Relaxed structures from a DFT study of an adlayer of atomic H on Al-terminated γ-TiAl(110)

They can include metastable forms and reference structures, such as a clean host or a free molecule. Learned potentials proposed many of the starting structures, and made any amorphous part.

A slab (Al48HTi36), relaxed in rev-vdW-DF2 with the first 48 atoms held:
85
Lattice="12.1905 0 0 -4.0635 11.2331 0 0 0 22.5" pbc="T T F"
Al 0 1.404 6
Al 4.064 1.404 6
Al 8.127 1.404 6
Al 0 4.212 6
Al 4.064 4.212 6
Al 8.127 4.212 6
Al 0 7.021 6
Al 4.064 7.021 6
Al 8.127 7.021 6
Al 0 9.829 6
Al 4.064 9.829 6
Al 8.127 9.829 6
Ti 2.032 0 7.404
Ti 6.095 0 7.404
Ti 10.159 0 7.404
Ti 2.032 2.808 7.404
Ti 6.095 2.808 7.404
Ti 10.159 2.808 7.404
Ti -2.032 5.617 7.404
Ti 2.032 5.617 7.404
Ti 6.095 5.617 7.404
Ti -2.032 8.425 7.404
Ti 2.032 8.425 7.404
Ti 6.095 8.425 7.404
Al 0 1.404 8.808
Al 4.064 1.404 8.808
Al 8.127 1.404 8.808
Al 0 4.212 8.808
Al 4.064 4.212 8.808
Al 8.127 4.212 8.808
Al 0 7.021 8.808
Al 4.064 7.021 8.808
Al 8.127 7.021 8.808
Al 0 9.829 8.808
Al 4.064 9.829 8.808
Al 8.127 9.829 8.808
Ti 2.032 0 10.212
Ti 6.095 0 10.212
Ti 10.159 0 10.212
Ti 2.032 2.808 10.212
Ti 6.095 2.808 10.212
Ti 10.159 2.808 10.212
Ti -2.032 5.617 10.212
Ti 2.032 5.617 10.212
Ti 6.095 5.617 10.212
Ti -2.032 8.425 10.212
Ti 2.032 8.425 10.212
Ti 6.095 8.425 10.212
Al 0.001 1.394 11.629
Al 4.064 1.403 11.636
Al 8.126 1.412 11.641
Al 0.006 4.212 11.624
Al 4.05 4.211 11.627
Al 8.132 4.213 11.642
Al 0.004 7.03 11.63
Al 4.064 7.021 11.635
Al 8.122 7.012 11.642
Al 0.002 9.834 11.637
Al 4.065 9.833 11.639
Al 8.123 9.819 11.637
Ti 2.021 2.796 13.036
Ti 10.198 2.805 13.034
Ti -1.993 5.621 13.036
Ti 2.023 5.626 13.034
Ti 2.036 8.436 13.044
Ti -2.04 11.223 13.045
Ti 6.1 0.02 13.057
Ti 6.074 2.834 13.074
Ti 6.072 5.589 13.074
Ti -2.031 8.418 13.052
Ti 6.088 8.408 13.058
Ti 6.096 11.232 13.052
Al 0.006 1.395 14.365
Al 4.036 1.402 14.37
Al 8.14 1.429 14.364
Al 0.012 4.213 14.361
Al 3.932 4.211 14.396
H 5.825 4.21 14.375
Al 8.226 4.212 14.358
Al 0.012 7.028 14.364
Al 4.036 7.02 14.372
Al 8.134 6.995 14.364
Al 0.002 9.835 14.367
Al 4.062 9.837 14.373
Al 8.123 9.813 14.371

A slab (Al48HTi36), relaxed in rev-vdW-DF2 with the first 48 atoms held:
85
Lattice="12.1905 0 0 -4.0635 11.2331 0 0 0 22.5" pbc="T T F"
Al 0 1.404 6
Al 4.064 1.404 6
Al 8.127 1.404 6
Al 0 4.212 6
Al 4.064 4.212 6
Al 8.127 4.212 6
Al 0 7.021 6
Al 4.064 7.021 6
Al 8.127 7.021 6
Al 0 9.829 6
Al 4.064 9.829 6
Al 8.127 9.829 6
Ti 2.032 0 7.404
Ti 6.095 0 7.404
Ti 10.159 0 7.404
Ti 2.032 2.808 7.404
Ti 6.095 2.808 7.404
Ti 10.159 2.808 7.404
Ti -2.032 5.617 7.404
Ti 2.032 5.617 7.404
Ti 6.095 5.617 7.404
Ti -2.032 8.425 7.404
Ti 2.032 8.425 7.404
Ti 6.095 8.425 7.404
Al 0 1.404 8.808
Al 4.064 1.404 8.808
Al 8.127 1.404 8.808
Al 0 4.212 8.808
Al 4.064 4.212 8.808
Al 8.127 4.212 8.808
Al 0 7.021 8.808
Al 4.064 7.021 8.808
Al 8.127 7.021 8.808
Al 0 9.829 8.808
Al 4.064 9.829 8.808
Al 8.127 9.829 8.808
Ti 2.032 0 10.212
Ti 6.095 0 10.212
Ti 10.159 0 10.212
Ti 2.032 2.808 10.212
Ti 6.095 2.808 10.212
Ti 10.159 2.808 10.212
Ti -2.032 5.617 10.212
Ti 2.032 5.617 10.212
Ti 6.095 5.617 10.212
Ti -2.032 8.425 10.212
Ti 2.032 8.425 10.212
Ti 6.095 8.425 10.212
Al 0.001 1.41 11.633
Al 4.065 1.403 11.637
Al 8.125 1.402 11.637
Al 0.002 4.217 11.638
Al 4.064 4.213 11.639
Al 8.125 4.208 11.638
Al 0.002 7.022 11.637
Al 4.062 7.022 11.637
Al 8.126 7.015 11.633
Al -0.008 9.829 11.632
Al 4.071 9.829 11.631
Al 8.127 9.829 11.629
Ti 2.019 0.005 13.038
Ti 10.171 0.006 13.04
Ti 10.159 2.809 13.05
Ti -2.032 5.617 13.05
Ti 6.092 5.615 13.05
Ti -2.045 8.42 13.04
Ti 6.108 8.421 13.039
Ti 2.035 2.81 13.05
Ti 6.092 2.798 13.054
Ti 2.035 5.627 13.054
Ti 2.031 8.446 13.063
Ti 2.032 11.212 13.062
Al 0.001 1.406 14.364
Al 4.053 1.394 14.367
Al 8.136 1.395 14.367
Al 0.002 4.218 14.37
Al 4.064 4.212 14.372
Al 8.125 4.207 14.37
Al -0.009 7.03 14.367
Al 4.074 7.031 14.367
Al 8.125 7.019 14.364
Al -0.088 9.829 14.374
H 2.043 9.829 14.377
Al 4.151 9.829 14.375
Al 8.127 9.829 14.36

A slab (Al48HTi36), relaxed in rev-vdW-DF2 with the first 48 atoms held:
85
Lattice="12.1905 0 0 -4.0635 11.2331 0 0 0 22.5" pbc="T T F"
Al 0 1.404 6
Al 4.064 1.404 6
Al 8.127 1.404 6
Al 0 4.212 6
Al 4.064 4.212 6
Al 8.127 4.212 6
Al 0 7.021 6
Al 4.064 7.021 6
Al 8.127 7.021 6
Al 0 9.829 6
Al 4.064 9.829 6
Al 8.127 9.829 6
Ti 2.032 0 7.404
Ti 6.095 0 7.404
Ti 10.159 0 7.404
Ti 2.032 2.808 7.404
Ti 6.095 2.808 7.404
Ti 10.159 2.808 7.404
Ti -2.032 5.617 7.404
Ti 2.032 5.617 7.404
Ti 6.095 5.617 7.404
Ti -2.032 8.425 7.404
Ti 2.032 8.425 7.404
Ti 6.095 8.425 7.404
Al 0 1.404 8.808
Al 4.064 1.404 8.808
Al 8.127 1.404 8.808
Al 0 4.212 8.808
Al 4.064 4.212 8.808
Al 8.127 4.212 8.808
Al 0 7.021 8.808
Al 4.064 7.021 8.808
Al 8.127 7.021 8.808
Al 0 9.829 8.808
Al 4.064 9.829 8.808
Al 8.127 9.829 8.808
Ti 2.032 0 10.212
Ti 6.095 0 10.212
Ti 10.159 0 10.212
Ti 2.032 2.808 10.212
Ti 6.095 2.808 10.212
Ti 10.159 2.808 10.212
Ti -2.032 5.617 10.212
Ti 2.032 5.617 10.212
Ti 6.095 5.617 10.212
Ti -2.032 8.425 10.212
Ti 2.032 8.425 10.212
Ti 6.095 8.425 10.212
Al 0 1.4 11.635
Al 4.055 1.393 11.644
Al 8.132 1.409 11.627
Al -0.001 4.221 11.632
Al 4.06 4.202 11.642
Al 8.128 4.212 11.632
Al 0 7.035 11.64
Al 4.065 7.012 11.636
Al 8.122 7.017 11.63
Al -0.006 9.841 11.644
Al 4.069 9.822 11.627
Al 8.126 9.834 11.635
Ti 10.141 0 13.025
Ti 1.998 2.814 13.036
Ti 10.166 2.815 13.03
Ti -2.034 5.627 13.04
Ti 6.106 5.598 13.048
Ti -2.063 8.426 13.034
Ti 6.097 8.415 13.032
Ti 2.091 11.232 13.047
Ti 2.021 0.001 13.126
Ti 6.123 2.799 13.065
Ti 2.03 5.624 13.051
Ti 2.064 8.431 13.067
Al 4.101 1.437 14.343
Al 0.04 9.796 14.342
Al -0.034 1.409 14.363
Al 8.161 1.41 14.367
Al -0.01 4.221 14.367
Al 4.049 4.212 14.364
Al 8.142 4.213 14.366
Al -0.016 7.026 14.364
Al 4.078 7.008 14.367
Al 8.12 7.018 14.365
Al 4.098 9.822 14.37
Al 8.092 9.825 14.361
H 2.985 0.001 14.803

A slab (Al48H3Ti36), relaxed in rev-vdW-DF2 with the first 48 atoms held:
87
Lattice="12.1905 0 0 -4.0635 11.2331 0 0 0 22.5" pbc="T T F"
Al 0 1.404 6
Al 4.064 1.404 6
Al 8.127 1.404 6
Al 0 4.212 6
Al 4.064 4.212 6
Al 8.127 4.212 6
Al 0 7.021 6
Al 4.064 7.021 6
Al 8.127 7.021 6
Al 0 9.829 6
Al 4.064 9.829 6
Al 8.127 9.829 6
Ti 2.032 0 7.404
Ti 6.095 0 7.404
Ti 10.159 0 7.404
Ti 2.032 2.808 7.404
Ti 6.095 2.808 7.404
Ti 10.159 2.808 7.404
Ti -2.032 5.617 7.404
Ti 2.032 5.617 7.404
Ti 6.095 5.617 7.404
Ti -2.032 8.425 7.404
Ti 2.032 8.425 7.404
Ti 6.095 8.425 7.404
Al 0 1.404 8.808
Al 4.064 1.404 8.808
Al 8.127 1.404 8.808
Al 0 4.212 8.808
Al 4.064 4.212 8.808
Al 8.127 4.212 8.808
Al 0 7.021 8.808
Al 4.064 7.021 8.808
Al 8.127 7.021 8.808
Al 0 9.829 8.808
Al 4.064 9.829 8.808
Al 8.127 9.829 8.808
Ti 2.032 0 10.212
Ti 6.095 0 10.212
Ti 10.159 0 10.212
Ti 2.032 2.808 10.212
Ti 6.095 2.808 10.212
Ti 10.159 2.808 10.212
Ti -2.032 5.617 10.212
Ti 2.032 5.617 10.212
Ti 6.095 5.617 10.212
Ti -2.032 8.425 10.212
Ti 2.032 8.425 10.212
Ti 6.095 8.425 10.212
Al 0.003 1.388 11.62
Al 4.045 1.395 11.617
Al 0.026 4.211 11.605
Al 4.05 4.212 11.617
Al 0.013 7.031 11.62
Al 4.046 7.038 11.617
Al 0.003 9.834 11.63
Al 8.118 9.799 11.638
Al 4.069 9.855 11.638
Al 8.139 1.428 11.654
Al 8.117 4.214 11.664
Al 8.128 6.994 11.655
Ti 2.021 2.788 13.006
Ti 2.033 5.636 13.008
Ti -1.998 8.389 13.04
Ti 2.046 8.478 13.029
Ti -2.057 11.189 13.031
Ti 10.201 0.003 13.053
Ti 6.083 0.059 13.074
Ti 5.997 2.807 13.079
Ti 10.263 2.843 13.077
Ti -1.921 5.58 13.075
Ti 5.981 5.626 13.083
Ti 6.057 8.389 13.083
Al 8.213 1.464 14.346
Al 8.057 4.217 14.334
Al 8.204 6.957 14.34
Al 0.045 1.375 14.37
Al 3.905 1.389 14.39
H 5.791 1.425 14.378
Al 0.186 4.212 14.401
Al 3.973 4.209 14.375
H 10.516 4.213 14.383
Al 0.057 7.045 14.363
Al 3.897 7.046 14.403
H 5.768 7.014 14.381
Al -0.01 9.831 14.355
Al 8.141 9.767 14.358
Al 4.055 9.886 14.366

A slab (Al48H3Ti36), relaxed in rev-vdW-DF2 with the first 48 atoms held:
87
Lattice="12.1905 0 0 -4.0635 11.2331 0 0 0 22.5" pbc="T T F"
Al 0 1.404 6
Al 4.064 1.404 6
Al 8.127 1.404 6
Al 0 4.212 6
Al 4.064 4.212 6
Al 8.127 4.212 6
Al 0 7.021 6
Al 4.064 7.021 6
Al 8.127 7.021 6
Al 0 9.829 6
Al 4.064 9.829 6
Al 8.127 9.829 6
Ti 2.032 0 7.404
Ti 6.095 0 7.404
Ti 10.159 0 7.404
Ti 2.032 2.808 7.404
Ti 6.095 2.808 7.404
Ti 10.159 2.808 7.404
Ti -2.032 5.617 7.404
Ti 2.032 5.617 7.404
Ti 6.095 5.617 7.404
Ti -2.032 8.425 7.404
Ti 2.032 8.425 7.404
Ti 6.095 8.425 7.404
Al 0 1.404 8.808
Al 4.064 1.404 8.808
Al 8.127 1.404 8.808
Al 0 4.212 8.808
Al 4.064 4.212 8.808
Al 8.127 4.212 8.808
Al 0 7.021 8.808
Al 4.064 7.021 8.808
Al 8.127 7.021 8.808
Al 0 9.829 8.808
Al 4.064 9.829 8.808
Al 8.127 9.829 8.808
Ti 2.032 0 10.212
Ti 6.095 0 10.212
Ti 10.159 0 10.212
Ti 2.032 2.808 10.212
Ti 6.095 2.808 10.212
Ti 10.159 2.808 10.212
Ti -2.032 5.617 10.212
Ti 2.032 5.617 10.212
Ti 6.095 5.617 10.212
Ti -2.032 8.425 10.212
Ti 2.032 8.425 10.212
Ti 6.095 8.425 10.212
Al 0.006 1.379 11.645
Al 4.073 1.408 11.621
Al 8.109 1.425 11.621
Al -0.001 4.195 11.63
Al 4.051 4.216 11.621
Al 8.138 4.225 11.641
Al -0.002 7.018 11.626
Al 4.062 7.014 11.628
Al 8.13 7.03 11.65
Al 0.021 9.824 11.615
Al 4.055 9.83 11.622
Al 8.117 9.832 11.654
Ti 6.102 0.022 13.021
Ti 2.053 2.773 13.031
Ti -1.99 5.619 13.049
Ti 2.007 5.602 13.028
Ti 2.034 8.41 13.019
Ti 10.057 0.025 13.075
Ti 10.176 2.775 13.067
Ti 6.076 2.861 13.056
Ti 6.087 5.615 13.073
Ti 6.043 8.43 13.055
Ti -1.996 8.451 13.082
Ti -1.941 11.198 13.066
Al 0.083 1.352 14.34
Al 8.041 9.848 14.344
Al 4.089 1.415 14.366
Al 7.99 1.444 14.393
H 9.87 1.412 14.374
Al 0.021 4.171 14.36
Al 3.945 4.218 14.383
H 5.854 4.229 14.366
Al 8.205 4.239 14.359
Al 0.036 7.01 14.366
Al 4.019 7.012 14.359
Al 8.129 7.042 14.358
H -1.716 9.83 14.375
Al 0.161 9.825 14.396
Al 4.009 9.825 14.37

A slab (Al48H3Ti36), relaxed in rev-vdW-DF2 with the first 48 atoms held:
87
Lattice="12.1905 0 0 -4.0635 11.2331 0 0 0 22.5" pbc="T T F"
Al 0 1.404 6
Al 4.064 1.404 6
Al 8.127 1.404 6
Al 0 4.212 6
Al 4.064 4.212 6
Al 8.127 4.212 6
Al 0 7.021 6
Al 4.064 7.021 6
Al 8.127 7.021 6
Al 0 9.829 6
Al 4.064 9.829 6
Al 8.127 9.829 6
Ti 2.032 0 7.404
Ti 6.095 0 7.404
Ti 10.159 0 7.404
Ti 2.032 2.808 7.404
Ti 6.095 2.808 7.404
Ti 10.159 2.808 7.404
Ti -2.032 5.617 7.404
Ti 2.032 5.617 7.404
Ti 6.095 5.617 7.404
Ti -2.032 8.425 7.404
Ti 2.032 8.425 7.404
Ti 6.095 8.425 7.404
Al 0 1.404 8.808
Al 4.064 1.404 8.808
Al 8.127 1.404 8.808
Al 0 4.212 8.808
Al 4.064 4.212 8.808
Al 8.127 4.212 8.808
Al 0 7.021 8.808
Al 4.064 7.021 8.808
Al 8.127 7.021 8.808
Al 0 9.829 8.808
Al 4.064 9.829 8.808
Al 8.127 9.829 8.808
Ti 2.032 0 10.212
Ti 6.095 0 10.212
Ti 10.159 0 10.212
Ti 2.032 2.808 10.212
Ti 6.095 2.808 10.212
Ti 10.159 2.808 10.212
Ti -2.032 5.617 10.212
Ti 2.032 5.617 10.212
Ti 6.095 5.617 10.212
Ti -2.032 8.425 10.212
Ti 2.032 8.425 10.212
Ti 6.095 8.425 10.212
Al -0.006 1.391 11.629
Al 4.054 1.386 11.638
Al 8.142 1.436 11.639
Al 0.022 4.205 11.615
Al 4.046 4.198 11.619
Al 0.012 7.035 11.624
Al 4.044 7.023 11.607
Al 0.007 9.838 11.638
Al 4.078 9.844 11.621
Al 8.104 9.806 11.633
Al 8.123 4.232 11.656
Al 8.133 7.005 11.654
Ti 6.162 0.035 13.036
Ti 10.157 0.011 13.044
Ti 2.017 2.76 13.031
Ti 2.033 5.616 13.014
Ti 2.076 8.459 13.011
Ti 6.042 2.821 13.051
Ti 10.209 2.858 13.077
Ti -1.917 5.612 13.077
Ti 5.978 5.629 13.068
Ti -2.002 8.423 13.072
Ti 6.046 8.375 13.068
Ti -2.086 11.176 13.077
Al 4.049 1.364 14.348
Al 8.049 4.254 14.335
Al 8.181 6.971 14.337
Al 0.11 9.845 14.343
Al -0.005 1.385 14.378
Al 8.137 1.468 14.356
Al 0.167 4.21 14.405
Al 4 4.181 14.368
H 10.492 4.231 14.38
Al 3.909 7.024 14.396
H 5.786 7.006 14.375
Al 0.07 7.062 14.363
H -2.326 9.791 14.375
Al 7.991 9.776 14.393
Al 4.058 9.853 14.366

A slab (Al48H3Ti36), relaxed in rev-vdW-DF2 with the first 48 atoms held:
87
Lattice="12.1905 0 0 -4.0635 11.2331 0 0 0 22.5" pbc="T T F"
Al 0 1.404 6
Al 4.064 1.404 6
Al 8.127 1.404 6
Al 0 4.212 6
Al 4.064 4.212 6
Al 8.127 4.212 6
Al 0 7.021 6
Al 4.064 7.021 6
Al 8.127 7.021 6
Al 0 9.829 6
Al 4.064 9.829 6
Al 8.127 9.829 6
Ti 2.032 0 7.404
Ti 6.095 0 7.404
Ti 10.159 0 7.404
Ti 2.032 2.808 7.404
Ti 6.095 2.808 7.404
Ti 10.159 2.808 7.404
Ti -2.032 5.617 7.404
Ti 2.032 5.617 7.404
Ti 6.095 5.617 7.404
Ti -2.032 8.425 7.404
Ti 2.032 8.425 7.404
Ti 6.095 8.425 7.404
Al 0 1.404 8.808
Al 4.064 1.404 8.808
Al 8.127 1.404 8.808
Al 0 4.212 8.808
Al 4.064 4.212 8.808
Al 8.127 4.212 8.808
Al 0 7.021 8.808
Al 4.064 7.021 8.808
Al 8.127 7.021 8.808
Al 0 9.829 8.808
Al 4.064 9.829 8.808
Al 8.127 9.829 8.808
Ti 2.032 0 10.212
Ti 6.095 0 10.212
Ti 10.159 0 10.212
Ti 2.032 2.808 10.212
Ti 6.095 2.808 10.212
Ti 10.159 2.808 10.212
Ti -2.032 5.617 10.212
Ti 2.032 5.617 10.212
Ti 6.095 5.617 10.212
Ti -2.032 8.425 10.212
Ti 2.032 8.425 10.212
Ti 6.095 8.425 10.212
Al 0.008 1.407 11.625
Al 4.055 1.381 11.642
Al 8.128 1.421 11.637
Al 0.017 4.234 11.631
Al 4.043 4.198 11.622
Al 8.13 4.206 11.639
Al -0.001 7.045 11.647
Al 4.082 7.011 11.613
Al 8.111 7.004 11.626
Al 4.077 9.84 11.622
Al 8.103 9.829 11.613
Al 0.007 9.82 11.655
Ti 10.168 0.032 13.026
Ti 2.021 2.795 13.043
Ti 10.229 2.834 13.035
Ti -2.029 5.64 13.036
Ti 6.089 8.408 13.016
Ti 6.041 2.802 13.072
Ti 6.06 5.558 13.056
Ti 2.06 5.665 13.065
Ti -2.143 8.439 13.072
Ti 2.149 8.415 13.072
Ti -2.083 11.184 13.076
Ti 2.083 11.23 13.058
Al 8.159 1.444 14.348
Al 8.207 4.2 14.343
Al -0.066 7.074 14.337
Al 0.078 9.796 14.338
Al 4.039 1.346 14.364
Al -0.012 1.416 14.371
Al 3.948 4.184 14.398
H 5.854 4.186 14.37
Al 0.011 4.263 14.359
H 2.318 7.033 14.373
Al 4.198 7.015 14.402
Al 8.079 6.975 14.36
H -2.353 9.811 14.377
Al 7.96 9.823 14.402
Al 4.121 9.856 14.372

A slab (Al48H6Ti36), relaxed in rev-vdW-DF2 with the first 48 atoms held:
90
Lattice="12.1905 0 0 -4.0635 11.2331 0 0 0 22.5" pbc="T T F"
Al 0 1.404 6
Al 4.064 1.404 6
Al 8.127 1.404 6
Al 0 4.212 6
Al 4.064 4.212 6
Al 8.127 4.212 6
Al 0 7.021 6
Al 4.064 7.021 6
Al 8.127 7.021 6
Al 0 9.829 6
Al 4.064 9.829 6
Al 8.127 9.829 6
Ti 2.032 0 7.404
Ti 6.095 0 7.404
Ti 10.159 0 7.404
Ti 2.032 2.808 7.404
Ti 6.095 2.808 7.404
Ti 10.159 2.808 7.404
Ti -2.032 5.617 7.404
Ti 2.032 5.617 7.404
Ti 6.095 5.617 7.404
Ti -2.032 8.425 7.404
Ti 2.032 8.425 7.404
Ti 6.095 8.425 7.404
Al 0 1.404 8.808
Al 4.064 1.404 8.808
Al 8.127 1.404 8.808
Al 0 4.212 8.808
Al 4.064 4.212 8.808
Al 8.127 4.212 8.808
Al 0 7.021 8.808
Al 4.064 7.021 8.808
Al 8.127 7.021 8.808
Al 0 9.829 8.808
Al 4.064 9.829 8.808
Al 8.127 9.829 8.808
Ti 2.032 0 10.212
Ti 6.095 0 10.212
Ti 10.159 0 10.212
Ti 2.032 2.808 10.212
Ti 6.095 2.808 10.212
Ti 10.159 2.808 10.212
Ti -2.032 5.617 10.212
Ti 2.032 5.617 10.212
Ti 6.095 5.617 10.212
Ti -2.032 8.425 10.212
Ti 2.032 8.425 10.212
Ti 6.095 8.425 10.212
Al 0.027 1.399 11.604
Al 4.031 1.396 11.611
Al 0.023 4.222 11.606
Al 4.048 4.232 11.622
Al -0.02 7.033 11.617
Al 4.07 7.039 11.63
Al 8.14 6.987 11.622
Al -0.002 9.822 11.624
Al 4.078 9.849 11.646
Al 8.116 9.816 11.609
Al 8.132 1.414 11.654
Al 8.121 4.186 11.654
Ti 2.026 2.827 13.017
Ti 1.998 5.692 13.04
Ti -2.082 8.411 13.04
Ti 2.034 8.454 13.046
Ti -2.053 11.179 13.036
Ti 6.043 0.032 13.065
Ti 10.245 0.03 13.069
Ti 5.951 2.786 13.085
Ti 10.286 2.798 13.086
Ti -1.987 5.557 13.067
Ti 6.068 5.609 13.065
Ti 6.153 8.398 13.065
Al 8.132 1.422 14.311
Al 8.062 4.135 14.324
H 6.378 6.995 14.347
H 1.798 7.07 14.336
Al 4.058 7.065 14.331
H -2.2 9.798 14.342
Al 0.027 9.814 14.341
Al 4.086 9.869 14.333
Al 0.184 1.389 14.395
Al 3.874 1.387 14.387
H 5.722 1.396 14.371
H 10.53 1.41 14.371
Al 0.171 4.238 14.398
H 10.512 4.188 14.378
Al 3.998 4.271 14.359
Al 8.245 6.94 14.376
Al -0.1 7.064 14.363
Al 8.069 9.8 14.387

A slab (Al48H6Ti36), relaxed in rev-vdW-DF2 with the first 48 atoms held:
90
Lattice="12.1905 0 0 -4.0635 11.2331 0 0 0 22.5" pbc="T T F"
Al 0 1.404 6
Al 4.064 1.404 6
Al 8.127 1.404 6
Al 0 4.212 6
Al 4.064 4.212 6
Al 8.127 4.212 6
Al 0 7.021 6
Al 4.064 7.021 6
Al 8.127 7.021 6
Al 0 9.829 6
Al 4.064 9.829 6
Al 8.127 9.829 6
Ti 2.032 0 7.404
Ti 6.095 0 7.404
Ti 10.159 0 7.404
Ti 2.032 2.808 7.404
Ti 6.095 2.808 7.404
Ti 10.159 2.808 7.404
Ti -2.032 5.617 7.404
Ti 2.032 5.617 7.404
Ti 6.095 5.617 7.404
Ti -2.032 8.425 7.404
Ti 2.032 8.425 7.404
Ti 6.095 8.425 7.404
Al 0 1.404 8.808
Al 4.064 1.404 8.808
Al 8.127 1.404 8.808
Al 0 4.212 8.808
Al 4.064 4.212 8.808
Al 8.127 4.212 8.808
Al 0 7.021 8.808
Al 4.064 7.021 8.808
Al 8.127 7.021 8.808
Al 0 9.829 8.808
Al 4.064 9.829 8.808
Al 8.127 9.829 8.808
Ti 2.032 0 10.212
Ti 6.095 0 10.212
Ti 10.159 0 10.212
Ti 2.032 2.808 10.212
Ti 6.095 2.808 10.212
Ti 10.159 2.808 10.212
Ti -2.032 5.617 10.212
Ti 2.032 5.617 10.212
Ti 6.095 5.617 10.212
Ti -2.032 8.425 10.212
Ti 2.032 8.425 10.212
Ti 6.095 8.425 10.212
Al 4.078 1.383 11.621
Al 8.104 1.396 11.607
Al 4.096 4.22 11.61
Al 8.099 4.217 11.604
Al -0.013 7.001 11.647
Al 4.066 7.028 11.622
Al 8.137 7.033 11.61
Al -0.006 9.809 11.63
Al 4.084 9.818 11.616
Al 8.113 9.862 11.622
Al 0.006 1.431 11.654
Al -0.005 4.204 11.654
Ti 6.096 2.788 13.017
Ti 6.112 5.669 13.035
Ti 2.037 8.397 13.047
Ti 6.142 8.438 13.039
Ti 2.065 11.159 13.04
Ti 2.059 0.006 13.066
Ti 10.114 0.062 13.067
Ti 2.178 2.829 13.084
Ti 10.034 2.82 13.086
Ti 2.091 5.585 13.066
Ti 10.071 5.588 13.07
Ti -2.093 8.45 13.067
Al 0.066 1.484 14.324
Al -0.003 4.197 14.311
Al -0.021 6.982 14.331
Al 4.035 7.036 14.344
H 6.254 7.05 14.34
Al 0.006 9.782 14.33
H 2.263 9.781 14.338
H -2.317 9.854 14.349
Al 4.129 1.342 14.361
Al 7.957 1.381 14.396
H 9.807 1.431 14.378
H 2.403 4.22 14.372
Al 4.252 4.228 14.39
Al 7.941 4.227 14.393
H 9.786 4.207 14.37
Al 8.181 7.048 14.385
Al 4.165 9.789 14.364
Al 8.007 9.909 14.375

A slab (Al48H6Ti36), relaxed in rev-vdW-DF2 with the first 48 atoms held:
90
Lattice="12.1905 0 0 -4.0635 11.2331 0 0 0 22.5" pbc="T T F"
Al 0 1.404 6
Al 4.064 1.404 6
Al 8.127 1.404 6
Al 0 4.212 6
Al 4.064 4.212 6
Al 8.127 4.212 6
Al 0 7.021 6
Al 4.064 7.021 6
Al 8.127 7.021 6
Al 0 9.829 6
Al 4.064 9.829 6
Al 8.127 9.829 6
Ti 2.032 0 7.404
Ti 6.095 0 7.404
Ti 10.159 0 7.404
Ti 2.032 2.808 7.404
Ti 6.095 2.808 7.404
Ti 10.159 2.808 7.404
Ti -2.032 5.617 7.404
Ti 2.032 5.617 7.404
Ti 6.095 5.617 7.404
Ti -2.032 8.425 7.404
Ti 2.032 8.425 7.404
Ti 6.095 8.425 7.404
Al 0 1.404 8.808
Al 4.064 1.404 8.808
Al 8.127 1.404 8.808
Al 0 4.212 8.808
Al 4.064 4.212 8.808
Al 8.127 4.212 8.808
Al 0 7.021 8.808
Al 4.064 7.021 8.808
Al 8.127 7.021 8.808
Al 0 9.829 8.808
Al 4.064 9.829 8.808
Al 8.127 9.829 8.808
Ti 2.032 0 10.212
Ti 6.095 0 10.212
Ti 10.159 0 10.212
Ti 2.032 2.808 10.212
Ti 6.095 2.808 10.212
Ti 10.159 2.808 10.212
Ti -2.032 5.617 10.212
Ti 2.032 5.617 10.212
Ti 6.095 5.617 10.212
Ti -2.032 8.425 10.212
Ti 2.032 8.425 10.212
Ti 6.095 8.425 10.212
Al 4.08 1.386 11.621
Al 8.104 1.394 11.605
Al 4.096 4.222 11.612
Al 8.1 4.217 11.603
Al -0.016 7 11.644
Al 4.065 7.028 11.626
Al 8.139 7.033 11.609
Al -0.006 9.812 11.629
Al 4.083 9.815 11.618
Al 8.114 9.863 11.622
Al 0.006 1.43 11.655
Al -0.006 4.201 11.654
Ti 6.101 2.791 13.017
Ti 6.12 5.673 13.038
Ti 2.02 8.394 13.046
Ti 6.149 8.439 13.043
Ti 2.063 11.158 13.039
Ti 2.064 0.01 13.065
Ti 10.112 0.057 13.068
Ti 2.177 2.831 13.084
Ti 10.03 2.816 13.087
Ti 2.078 5.584 13.064
Ti 10.074 5.584 13.067
Ti -2.086 8.452 13.064
Al 0.066 1.479 14.323
Al -0.005 4.19 14.311
Al -0.025 6.978 14.335
Al 4.035 7.036 14.338
H 6.279 7.053 14.344
Al 0.005 9.787 14.332
H 2.258 9.779 14.335
H -2.309 9.857 14.346
Al 4.13 1.349 14.36
Al 7.953 1.377 14.399
H 9.8 1.426 14.378
H 2.406 4.221 14.371
Al 4.253 4.234 14.387
Al 7.945 4.227 14.395
H 9.79 4.205 14.372
Al 8.191 7.051 14.388
Al 4.16 9.782 14.362
Al 8.014 9.912 14.375
